Relaxed point defects in NiSi (Pnma)

Each is one defect in a periodic cell, named by the atoms that it adds and removes. Nearby atoms may have rearranged, and its site needn't be the most stable one. Unless it was free, the lattice is the bulk crystal's, which may come from another functional.

One interstitial N atom (NNi32Si32), relaxed in r2SCAN with the lattice free:
65
Lattice="5.0518 6.8518 5.5497 10.1136 -0.0001 -0.0096 -5.0517 6.8517 -5.5499" pbc="T T T"
Ni 0.053 7.699 -4.494
Ni 5.092 7.683 -4.502
Ni -2.485 7.652 -3.833
Ni 2.578 7.704 -3.809
Si -0.897 9.385 -3.26
Si 4.16 9.417 -3.281
Si -0.88 5.997 -3.241
Si 4.139 5.997 -3.228
Si 0.912 4.285 -2.275
Si 5.961 4.294 -2.292
Si 0.912 7.709 -2.275
Si 5.961 7.7 -2.292
Ni 2.487 2.538 -1.764
Ni 2.487 9.456 -1.764
Ni 7.549 2.581 -1.713
Ni 7.546 5.997 -1.731
Ni 7.549 9.413 -1.713
Ni 2.493 5.997 -1.645
Ni -0.054 2.559 -1.066
Ni 5.023 2.58 -1.057
Ni -0.054 9.435 -1.066
Ni 5.024 9.414 -1.057
Ni -0.019 5.997 -1.042
Ni 4.996 5.997 -1.03
Si 3.449 0.841 -0.502
Si 8.478 0.866 -0.475
Si 3.44 4.224 -0.528
Si 8.498 4.288 -0.49
Si 8.498 7.705 -0.49
Si 3.44 7.77 -0.528
Si 8.478 11.127 -0.475
Si 3.449 11.152 -0.502
Si 1.608 2.47 0.423
Si 1.608 9.524 0.423
Si 1.617 12.849 0.431
Si 6.711 2.556 0.483
Si 6.701 5.997 0.455
Si 6.711 9.438 0.483
Si 6.678 12.849 0.508
Si 1.627 5.997 0.56
Ni 5.134 4.215 1.013
Ni 10.164 4.278 1.043
Ni 10.164 7.716 1.043
Ni 5.134 7.778 1.013
Ni 10.144 11.162 1.048
Ni 5.105 11.146 1.055
Ni 2.549 4.036 1.619
Ni 2.549 7.958 1.619
Ni 7.645 4.297 1.705
Ni 7.645 7.697 1.705
Ni 7.629 11.142 1.741
Ni 2.566 11.193 1.717
N 2.709 5.997 2.021
Si 4.412 5.997 2.197
Si 9.25 5.997 2.276
Si 9.211 9.428 2.269
Si 4.155 9.461 2.29
Si 11.006 4.223 3.249
Si 5.957 4.264 3.229
Si 5.957 7.73 3.229
Si 11.006 7.771 3.249
Ni 7.545 5.997 3.792
Ni 12.545 5.997 3.928
Ni 4.983 5.997 4.447
Ni 10.072 5.997 4.468
